Relaxed structures: Pnma Ni2Si(101) on P-3m1 CaCd2P2(0001)

2 cells of Ni2Si(101) on 4 of CaCd2P2(0001), with [010] along [1-100]; the film is strained by +0.2% and +0.1% in the plane and −0.1% along its normal. The learned potential PET-MAD placed the film on the substrate, for up to three pairs of terminations. DFT then relaxed up to 6 Å on each side of the interface, with the rest of the substrate held and the rest of the film rigid, and the same atoms of each slab alone.

The interface (16 Ca, 32 Cd, 48 Ni, 32 P and 24 Si atoms), relaxed in r2SCAN+rVV10:
152
Lattice="0 7.4086 0 -8.5548 0 0 0 0 51.84" pbc="T T F"
Cd -6.419 1.237 6.658
Cd -2.141 1.237 6.658
Cd -4.28 4.941 6.658
Cd -0.003 4.941 6.658
P -4.281 2.471 7.197
P -0.004 2.471 7.197
P -6.42 6.176 7.197
P -2.143 6.176 7.197
Ca -4.277 0.002 8.98
Ca 0 0.002 8.98
Ca -6.416 3.706 8.98
Ca -2.138 3.706 8.98
P -6.416 1.235 10.639
P -2.139 1.235 10.639
P -4.277 4.939 10.639
P 0 4.939 10.639
Cd -4.277 2.47 11.475
Cd 0 2.47 11.475
Cd -6.416 6.174 11.475
Cd -2.139 6.174 11.475
Cd -6.416 1.235 13.407
Cd -2.139 1.235 13.407
Cd -4.277 4.939 13.407
Cd 0 4.939 13.407
P -4.277 2.47 14.266
P 0 2.47 14.266
P -6.416 6.174 14.266
P -2.139 6.174 14.266
Ca -4.277 0 15.946
Ca 0 0 15.946
Ca -6.416 3.704 15.946
Ca -2.139 3.704 15.946
P -6.416 1.235 17.627
P -2.139 1.235 17.627
P -4.277 4.939 17.627
P 0 4.939 17.627
Cd -4.277 2.47 18.486
Cd 0 2.47 18.486
Cd -6.416 6.174 18.486
Cd -2.139 6.174 18.486
Cd -6.416 1.235 20.418
Cd -2.139 1.235 20.418
Cd -4.277 4.939 20.418
Cd 0 4.939 20.418
P -4.277 2.47 21.277
P 0 2.47 21.277
P -6.416 6.174 21.277
P -2.139 6.174 21.277
Ca -4.277 0 22.957
Ca 0 0 22.957
Ca -6.416 3.704 22.957
Ca -2.139 3.704 22.957
P -6.416 1.235 24.637
P -2.139 1.235 24.637
P -4.277 4.939 24.637
P 0 4.939 24.637
Cd -4.277 2.47 25.497
Cd 0 2.47 25.497
Cd -6.416 6.174 25.497
Cd -2.139 6.174 25.497
Cd -6.416 1.235 27.428
Cd -2.139 1.235 27.428
Cd -4.277 4.939 27.428
Cd 0 4.939 27.428
P -8.542 2.45 28.225
P -4.287 2.49 28.292
P -6.39 6.162 28.306
P -2.158 6.159 28.274
Ca -2.035 3.617 29.885
Ca -8.531 7.373 29.923
Ca -4.297 0.135 29.953
Ca -6.509 3.623 29.971
P -2.07 1.198 31.383
P -0.024 4.835 31.42
P -6.35 1.33 31.803
Cd -1.946 6.233 32.404
Cd -0.026 2.447 32.636
Cd -6.882 6.359 32.58
Cd -3.974 1.881 32.872
P -4.257 5.119 33.207
Ni -6.152 1.638 34.308
Ni -5.92 5.347 34.651
Ni -2.551 5.412 34.807
Ni -4.349 3.543 34.874
Si -1.262 3.581 34.897
Ni -4.372 7.214 34.868
Si -1.252 7.254 34.933
Ni -2.491 1.708 35.055
Ni -8.542 1.713 35.221
Ni -8.497 5.417 35.26
Si -6.876 3.497 35.417
Si -6.844 7.234 35.455
Si -4.461 1.658 36.18
Si -4.319 5.396 36.347
Ni -2.66 3.619 36.722
Ni -2.675 7.217 36.728
Ni -6.697 1.681 36.893
Ni -0.035 3.557 37.015
Ni -6.685 5.378 36.968
Ni -0.031 7.277 37.013
Si -1.39 1.711 37.214
Si -1.356 5.419 37.216
Ni -5.038 3.509 37.445
Ni -5.043 7.254 37.485
Ni -3.388 1.699 38.331
Ni -3.342 5.4 38.43
Si -6.983 3.549 38.657
Si -6.992 7.245 38.668
Ni -8.328 1.699 38.866
Ni -8.329 5.401 38.882
Ni -1.701 3.54 38.98
Ni -1.697 7.275 38.979
Ni -5.754 1.691 39.266
Ni -5.744 5.393 39.288
Si -4.023 3.536 39.545
Si -4.008 7.267 39.555
Si -1.537 1.706 40.351
Si -1.537 5.41 40.351
Ni -8.38 3.553 40.625
Ni -8.38 7.257 40.625
Ni -3.865 1.699 40.96
Ni -5.767 3.545 41.033
Ni -3.865 5.404 40.96
Ni -5.767 7.25 41.033
Si -7.122 1.697 41.212
Si -7.122 5.401 41.212
Ni -2.198 3.556 41.53
Ni -2.198 7.261 41.53
Ni -0.509 1.701 42.387
Ni -0.509 5.406 42.387
Si -4.185 3.554 42.74
Si -4.185 7.259 42.74
Ni -5.538 1.701 42.872
Ni -7.401 3.553 42.924
Ni -5.538 5.406 42.872
Ni -7.401 7.257 42.924
Ni -2.861 1.703 43.176
Ni -2.861 5.407 43.176
Si -1.177 3.554 43.633
Si -1.177 7.258 43.633
Si -7.157 1.702 44.552
Si -7.157 5.407 44.552
Ni -5.612 3.553 44.653
Ni -5.612 7.258 44.653
Ni -3.075 3.554 44.897
Ni -3.075 7.259 44.897
Ni -1.192 1.702 44.958
Ni -1.192 5.406 44.958
Si -4.317 1.702 45.056
Si -4.317 5.407 45.056
Ni -8.152 3.555 45.275
Ni -8.152 7.259 45.275

The strained slab of Pnma Ni2Si(101) alone (48 Ni and 24 Si atoms), relaxed in r2SCAN+rVV10:
72
Lattice="0 7.4086 0 -8.5548 0 0 0 0 24" pbc="T T F"
Ni -6.001 1.681 6.633
Ni -6.001 5.385 6.633
Si -1.263 3.533 6.827
Si -1.263 7.237 6.827
Ni -2.502 1.681 7.026
Ni -4.397 3.533 6.988
Ni -2.502 5.385 7.026
Ni -4.397 7.237 6.988
Ni -0.005 1.681 7.288
Si -6.965 3.533 7.34
Ni -0.005 5.385 7.288
Si -6.965 7.237 7.34
Si -4.429 1.681 8.284
Si -4.429 5.385 8.284
Ni -2.682 3.533 8.725
Ni -2.682 7.238 8.725
Ni -6.725 1.68 8.994
Ni -0.049 3.533 9.023
Ni -6.725 5.385 8.994
Ni -0.049 7.237 9.023
Si -1.395 1.681 9.23
Si -1.395 5.386 9.23
Ni -5.04 3.533 9.572
Ni -5.04 7.237 9.572
Ni -3.39 1.682 10.4
Ni -3.39 5.386 10.4
Si -7.028 3.532 10.667
Si -7.028 7.236 10.667
Ni -8.375 1.681 10.903
Ni -8.375 5.385 10.903
Ni -1.728 3.537 10.997
Ni -1.728 7.241 10.997
Ni -5.78 1.678 11.317
Ni -5.78 5.382 11.317
Si -4.026 3.533 11.604
Si -4.026 7.237 11.604
Si -1.568 1.687 12.384
Si -1.568 5.391 12.384
Ni -8.411 3.533 12.658
Ni -8.411 7.238 12.658
Ni -3.896 1.68 12.993
Ni -3.896 5.384 12.993
Ni -5.798 3.526 13.066
Ni -5.798 7.23 13.066
Si -7.153 1.678 13.245
Si -7.153 5.382 13.245
Ni -2.229 3.537 13.563
Ni -2.229 7.241 13.563
Ni -0.54 1.682 14.42
Ni -0.54 5.386 14.42
Si -4.216 3.535 14.774
Si -4.216 7.239 14.774
Ni -5.569 1.682 14.905
Ni -5.569 5.386 14.905
Ni -7.432 3.533 14.957
Ni -7.432 7.238 14.957
Ni -2.892 1.683 15.209
Ni -2.892 5.388 15.209
Si -1.208 3.535 15.667
Si -1.208 7.239 15.667
Si -7.188 1.683 16.585
Si -7.188 5.388 16.585
Ni -5.643 3.534 16.686
Ni -5.643 7.238 16.686
Ni -3.106 3.535 16.93
Ni -3.106 7.239 16.93
Ni -1.223 1.682 16.991
Ni -1.223 5.387 16.991
Si -4.348 1.683 17.089
Si -4.348 5.387 17.089
Ni -8.183 3.535 17.308
Ni -8.183 7.24 17.308

The interface (16 Ca, 32 Cd, 48 Ni, 32 P and 24 Si atoms), relaxed in r2SCAN+rVV10:
152
Lattice="0 7.4086 0 -8.5548 0 0 0 0 51.84" pbc="T T F"
Cd -6.419 1.237 6.623
Cd -2.141 1.237 6.623
Cd -4.28 4.941 6.623
Cd -0.003 4.941 6.623
P -4.281 2.471 7.162
P -0.004 2.471 7.162
P -6.42 6.176 7.162
P -2.143 6.176 7.162
Ca -4.277 0.002 8.946
Ca 0 0.002 8.946
Ca -6.416 3.706 8.946
Ca -2.138 3.706 8.946
P -6.416 1.235 10.604
P -2.139 1.235 10.604
P -4.277 4.939 10.604
P 0 4.939 10.604
Cd -4.277 2.47 11.441
Cd 0 2.47 11.441
Cd -6.416 6.174 11.441
Cd -2.139 6.174 11.441
Cd -6.416 1.235 13.372
Cd -2.139 1.235 13.372
Cd -4.277 4.939 13.372
Cd 0 4.939 13.372
P -4.277 2.47 14.232
P 0 2.47 14.232
P -6.416 6.174 14.232
P -2.139 6.174 14.232
Ca -4.277 0 15.912
Ca 0 0 15.912
Ca -6.416 3.704 15.912
Ca -2.139 3.704 15.912
P -6.416 1.235 17.592
P -2.139 1.235 17.592
P -4.277 4.939 17.592
P 0 4.939 17.592
Cd -4.277 2.47 18.451
Cd 0 2.47 18.451
Cd -6.416 6.174 18.451
Cd -2.139 6.174 18.451
Cd -6.416 1.235 20.383
Cd -2.139 1.235 20.383
Cd -4.277 4.939 20.383
Cd 0 4.939 20.383
P -4.277 2.47 21.242
P 0 2.47 21.242
P -6.416 6.174 21.242
P -2.139 6.174 21.242
Ca -4.277 0 22.923
Ca 0 0 22.923
Ca -6.416 3.704 22.923
Ca -2.139 3.704 22.923
P -6.416 1.235 24.603
P -2.139 1.235 24.603
P -4.277 4.939 24.603
P 0 4.939 24.603
Cd -4.277 2.47 25.462
Cd 0 2.47 25.462
Cd -6.416 6.174 25.462
Cd -2.139 6.174 25.462
Cd -6.416 1.235 27.394
Cd -2.139 1.235 27.394
Cd -4.277 4.939 27.394
Cd 0 4.939 27.394
P -0.015 2.459 28.219
P -6.38 6.161 28.207
P -4.259 2.457 28.254
P -2.164 6.179 28.267
Ca -8.468 7.335 29.744
Ca -6.386 3.655 29.859
Ca -2.173 3.719 29.949
Ca -4.339 0.049 30.062
P -8.421 4.911 31.282
P -6.612 1.171 31.39
P -4.196 4.901 31.815
P -2.515 1.35 32.196
Cd -1.721 6.277 32.181
Cd -0.071 2.561 32.389
Cd -6.435 6.287 32.721
Cd -5.609 2.79 33.016
Si -3.62 4.697 34.052
Si -3.584 0.885 34.177
Ni -1.835 2.645 34.368
Ni -1.875 6.407 34.676
Ni -5.835 0.834 34.813
Ni -7.795 2.729 34.875
Si -0.559 4.541 34.911
Ni -5.851 4.638 34.884
Ni -7.871 6.403 34.894
Si -0.517 0.865 35.02
Ni -4.153 2.791 35.291
Ni -4.176 6.451 35.373
Ni -2.51 0.893 36.226
Ni -2.519 4.538 36.171
Si -6.149 2.739 36.367
Si -6.203 6.438 36.359
Ni -7.511 0.893 36.7
Ni -7.561 4.567 36.691
Ni -0.9 2.723 36.781
Ni -0.873 6.422 36.867
Ni -4.913 0.882 37.174
Ni -4.91 4.599 37.184
Si -3.217 2.729 37.385
Si -3.168 6.417 37.394
Si -0.689 0.883 38.181
Si -0.696 4.562 38.189
Ni -7.492 2.73 38.411
Ni -7.475 6.435 38.413
Ni -2.975 0.878 38.797
Ni -2.98 4.568 38.802
Ni -4.901 2.732 38.896
Ni -4.88 6.435 38.899
Si -6.263 0.877 39.075
Si -6.266 4.582 39.078
Ni -1.332 2.724 39.392
Ni -1.333 6.426 39.392
Ni -8.241 0.875 40.26
Ni -8.241 4.58 40.26
Si -3.312 2.724 40.569
Si -3.312 6.428 40.569
Ni -4.661 0.872 40.731
Ni -4.661 4.576 40.731
Ni -6.586 2.724 40.762
Ni -6.586 6.428 40.762
Ni -2.082 0.871 41.16
Ni -2.082 4.576 41.16
Si -0.331 2.726 41.446
Si -0.331 6.431 41.446
Si -6.481 0.871 42.129
Si -6.481 4.576 42.129
Ni -4.737 2.722 42.441
Ni -4.737 6.427 42.441
Ni -0.235 0.874 42.808
Ni -0.235 4.578 42.808
Ni -2.084 2.723 42.915
Ni -2.084 6.427 42.915
Si -3.417 0.871 43.231
Si -3.417 4.575 43.231
Ni -7.163 2.725 43.284
Ni -7.163 6.429 43.284
Ni -5.45 0.871 44.182
Ni -5.45 4.576 44.182
Ni -1.769 0.87 44.743
Ni -3.784 2.725 44.717
Si -0.504 2.722 44.693
Ni -1.769 4.574 44.743
Ni -3.784 6.429 44.717
Si -0.504 6.427 44.693
Ni -7.699 0.871 45.03
Ni -7.699 4.575 45.03
Si -6.073 2.723 45.313
Si -6.073 6.427 45.313

The strained slab of Pnma Ni2Si(101) alone (48 Ni and 24 Si atoms), relaxed in r2SCAN+rVV10:
72
Lattice="0 7.4086 0 -8.5548 0 0 0 0 25.6" pbc="T T F"
Si -3.561 0.848 7.292
Si -3.561 4.552 7.292
Ni -1.954 2.7 7.51
Ni -1.954 6.405 7.51
Ni -5.806 0.848 7.842
Si -0.611 0.848 7.78
Ni -7.913 2.7 7.767
Ni -5.806 4.552 7.842
Si -0.611 4.552 7.779
Ni -7.913 6.405 7.767
Ni -4.168 2.7 8.428
Ni -4.168 6.405 8.427
Si -6.251 2.7 9.249
Si -6.251 6.404 9.248
Ni -2.464 0.848 9.303
Ni -2.463 4.553 9.303
Ni -7.618 0.848 9.556
Ni -7.618 4.553 9.556
Ni -0.876 2.7 9.776
Ni -0.876 6.405 9.777
Ni -4.941 0.848 10.169
Ni -4.941 4.553 10.169
Si -3.171 2.7 10.447
Si -3.172 6.405 10.446
Si -0.674 0.849 11.152
Si -0.674 4.553 11.152
Ni -7.455 2.7 11.339
Ni -7.454 6.405 11.339
Ni -2.988 0.848 11.822
Ni -2.988 4.553 11.822
Ni -4.907 2.7 11.892
Ni -4.907 6.404 11.892
Si -6.278 0.848 12.066
Si -6.278 4.552 12.066
Ni -1.323 2.701 12.357
Ni -1.323 6.405 12.357
Ni -8.257 0.851 13.247
Ni -8.257 4.555 13.247
Si -3.328 2.699 13.556
Si -3.328 6.403 13.556
Ni -4.677 0.847 13.718
Ni -6.602 2.699 13.749
Ni -4.677 4.551 13.718
Ni -6.602 6.403 13.749
Ni -2.097 0.846 14.148
Ni -2.097 4.551 14.148
Si -0.347 2.701 14.434
Si -0.347 6.406 14.434
Si -6.497 0.847 15.117
Si -6.497 4.551 15.117
Ni -4.753 2.697 15.428
Ni -4.753 6.402 15.428
Ni -0.251 0.849 15.795
Ni -0.251 4.553 15.795
Ni -2.099 2.698 15.903
Ni -2.099 6.402 15.903
Si -3.432 0.846 16.218
Si -3.432 4.55 16.218
Ni -7.179 2.7 16.271
Ni -7.179 6.405 16.271
Ni -5.465 0.846 17.169
Ni -5.465 4.551 17.169
Ni -1.785 0.845 17.73
Ni -3.8 2.7 17.705
Si -0.519 2.697 17.68
Ni -1.785 4.55 17.73
Ni -3.8 6.405 17.705
Si -0.519 6.402 17.68
Ni -7.714 0.846 18.018
Ni -7.714 4.55 18.018
Si -6.089 2.698 18.3
Si -6.089 6.402 18.3

The interface (16 Ca, 32 Cd, 48 Ni, 32 P and 24 Si atoms), relaxed in r2SCAN+rVV10:
152
Lattice="0 7.4086 0 -8.5548 0 0 0 0 51.84" pbc="T T F"
Cd -6.419 1.237 6.526
Cd -2.141 1.237 6.526
Cd -4.28 4.941 6.526
Cd -0.003 4.941 6.526
P -4.281 2.471 7.065
P -0.004 2.471 7.065
P -6.42 6.176 7.065
P -2.143 6.176 7.065
Ca -4.277 0.002 8.848
Ca 0 0.002 8.848
Ca -6.416 3.706 8.848
Ca -2.138 3.706 8.848
P -6.416 1.235 10.507
P -2.139 1.235 10.507
P -4.277 4.939 10.507
P 0 4.939 10.507
Cd -4.277 2.47 11.343
Cd 0 2.47 11.343
Cd -6.416 6.174 11.343
Cd -2.139 6.174 11.343
Cd -6.416 1.235 13.275
Cd -2.139 1.235 13.275
Cd -4.277 4.939 13.275
Cd 0 4.939 13.275
P -4.277 2.47 14.134
P 0 2.47 14.134
P -6.416 6.174 14.134
P -2.139 6.174 14.134
Ca -4.277 0 15.815
Ca 0 0 15.815
Ca -6.416 3.704 15.815
Ca -2.139 3.704 15.815
P -6.416 1.235 17.495
P -2.139 1.235 17.495
P -4.277 4.939 17.495
P 0 4.939 17.495
Cd -4.277 2.47 18.354
Cd 0 2.47 18.354
Cd -6.416 6.174 18.354
Cd -2.139 6.174 18.354
Cd -6.416 1.235 20.286
Cd -2.139 1.235 20.286
Cd -4.277 4.939 20.286
Cd 0 4.939 20.286
P -4.277 2.47 21.145
P 0 2.47 21.145
P -6.416 6.174 21.145
P -2.139 6.174 21.145
Ca -4.277 0 22.825
Ca 0 0 22.825
Ca -6.416 3.704 22.825
Ca -2.139 3.704 22.825
P -6.416 1.235 24.506
P -2.139 1.235 24.506
P -4.277 4.939 24.506
P 0 4.939 24.506
Cd -4.277 2.47 25.365
Cd 0 2.47 25.365
Cd -6.416 6.174 25.365
Cd -2.139 6.174 25.365
Cd -6.416 1.235 27.297
Cd -2.139 1.235 27.297
Cd -4.277 4.939 27.297
Cd 0 4.939 27.297
P -4.266 2.471 28.126
P -0.02 2.471 28.138
P -6.404 6.165 28.131
P -2.151 6.159 28.169
Ca -0.009 7.366 29.735
Ca -4.24 0.048 29.809
Ca -6.362 3.734 29.795
Ca -2.232 3.658 29.935
P -6.421 1.219 31.048
P -0.01 4.933 31.435
P -2.342 1.389 31.945
P -4.304 4.83 31.866
Cd -8.41 2.347 32.038
Cd -2.239 6.252 32.203
Cd -6.347 6.384 32.301
Cd -4.825 2.376 32.702
Si -0.041 4.661 33.77
Ni -3.139 0.908 34.143
Ni -3.515 4.564 34.12
Ni -1.234 2.67 34.2
Si -8.389 0.871 34.362
Ni -1.164 6.487 34.502
Ni -7.292 2.876 34.604
Ni -7.242 6.354 34.714
Si -5.524 0.76 34.846
Si -5.666 4.616 34.847
Si -3.209 6.421 35.489
Si -3.07 2.742 35.55
Ni -1.421 4.512 35.874
Ni -1.442 0.923 36.046
Ni -5.425 2.714 36.2
Ni -5.423 6.404 36.32
Ni -7.316 0.891 36.406
Ni -7.36 4.574 36.433
Si -0.148 2.726 36.538
Si -0.146 6.43 36.626
Ni -3.8 0.882 36.711
Ni -3.795 4.56 36.727
Ni -2.18 6.403 37.604
Ni -2.14 2.728 37.696
Si -5.704 0.869 38.006
Si -5.723 4.565 37.998
Ni -7.086 2.72 38.193
Ni -7.074 6.43 38.229
Ni -0.491 0.853 38.301
Ni -0.512 4.577 38.274
Ni -4.5 2.72 38.578
Ni -4.489 6.42 38.605
Si -2.788 0.851 38.84
Si -2.801 4.574 38.855
Si -0.326 2.711 39.65
Si -0.326 6.416 39.65
Ni -7.148 0.88 39.936
Ni -7.148 4.585 39.936
Ni -4.53 0.853 40.344
Ni -2.634 2.706 40.282
Ni -4.53 4.557 40.344
Ni -2.634 6.41 40.282
Si -5.894 2.717 40.504
Si -5.894 6.422 40.504
Ni -0.961 0.859 40.874
Ni -0.961 4.563 40.874
Ni -7.861 2.716 41.7
Ni -7.861 6.42 41.7
Si -2.961 0.86 42.056
Si -2.961 4.564 42.056
Ni -6.191 0.862 42.187
Ni -4.328 2.712 42.209
Ni -6.191 4.566 42.187
Ni -4.328 6.417 42.209
Ni -1.656 2.713 42.536
Ni -1.656 6.417 42.536
Si -8.475 0.862 43.008
Si -8.475 4.566 43.008
Si -6.267 2.715 43.56
Si -6.267 6.419 43.56
Ni -4.398 0.861 43.967
Ni -4.398 4.565 43.967
Ni -1.837 0.861 44.224
Ni -1.837 4.565 44.224
Ni -8.511 2.713 44.329
Ni -8.511 6.418 44.329
Si -3.088 2.713 44.439
Si -3.088 6.418 44.439
Ni -6.812 0.861 44.724
Ni -6.812 4.566 44.724
Ni -5.137 2.714 45.396
Ni -5.137 6.419 45.396

The strained slab of Pnma Ni2Si(101) alone (48 Ni and 24 Si atoms), relaxed in r2SCAN+rVV10:
72
Lattice="0 7.4086 0 -8.5548 0 0 0 0 25.6" pbc="T T F"
Si -0.011 0.858 7.092
Si -0.001 4.563 7.096
Ni -1.263 2.711 7.316
Ni -1.263 6.414 7.316
Ni -3.636 0.858 7.492
Ni -3.663 4.562 7.505
Ni -7.33 2.705 7.593
Si -5.878 4.563 7.623
Ni -7.33 6.421 7.593
Si -5.85 0.859 7.653
Si -3.121 2.712 8.666
Si -3.121 6.412 8.666
Ni -1.531 0.858 8.939
Ni -1.533 4.562 8.936
Ni -5.402 2.725 9.1
Ni -5.402 6.401 9.1
Ni -7.444 0.859 9.32
Ni -7.447 4.563 9.32
Si -0.226 2.711 9.508
Si -0.226 6.415 9.508
Ni -3.813 0.858 9.962
Ni -3.805 4.562 9.977
Ni -2.146 2.708 10.745
Ni -2.146 6.413 10.745
Si -5.827 0.861 10.925
Si -5.827 4.565 10.925
Ni -7.151 2.715 11.137
Ni -7.151 6.421 11.137
Ni -0.499 0.857 11.259
Ni -0.497 4.562 11.258
Ni -4.577 2.708 11.587
Ni -4.577 6.416 11.587
Si -2.775 0.855 11.943
Si -2.768 4.559 11.951
Si -0.374 2.71 12.648
Si -0.374 6.414 12.648
Ni -7.196 0.879 12.934
Ni -7.196 4.583 12.934
Ni -4.578 0.852 13.342
Ni -2.682 2.705 13.28
Ni -4.578 4.556 13.342
Ni -2.682 6.409 13.28
Si -5.942 2.716 13.502
Si -5.942 6.42 13.502
Ni -1.008 0.857 13.872
Ni -1.008 4.562 13.872
Ni -7.909 2.714 14.698
Ni -7.909 6.419 14.698
Si -3.009 0.859 15.054
Si -3.009 4.563 15.054
Ni -6.238 0.861 15.185
Ni -4.376 2.711 15.207
Ni -6.238 4.565 15.185
Ni -4.376 6.415 15.207
Ni -1.703 2.712 15.534
Ni -1.703 6.416 15.534
Si -8.523 0.861 16.006
Si -8.523 4.565 16.006
Si -6.314 2.713 16.558
Si -6.314 6.417 16.558
Ni -4.446 0.859 16.965
Ni -4.446 4.563 16.965
Ni -1.885 0.859 17.222
Ni -1.885 4.564 17.222
Ni -0.004 2.712 17.327
Ni -0.004 6.417 17.327
Si -3.135 2.712 17.437
Si -3.135 6.416 17.437
Ni -6.86 0.86 17.722
Ni -6.86 4.564 17.722
Ni -5.184 2.713 18.394
Ni -5.184 6.417 18.394
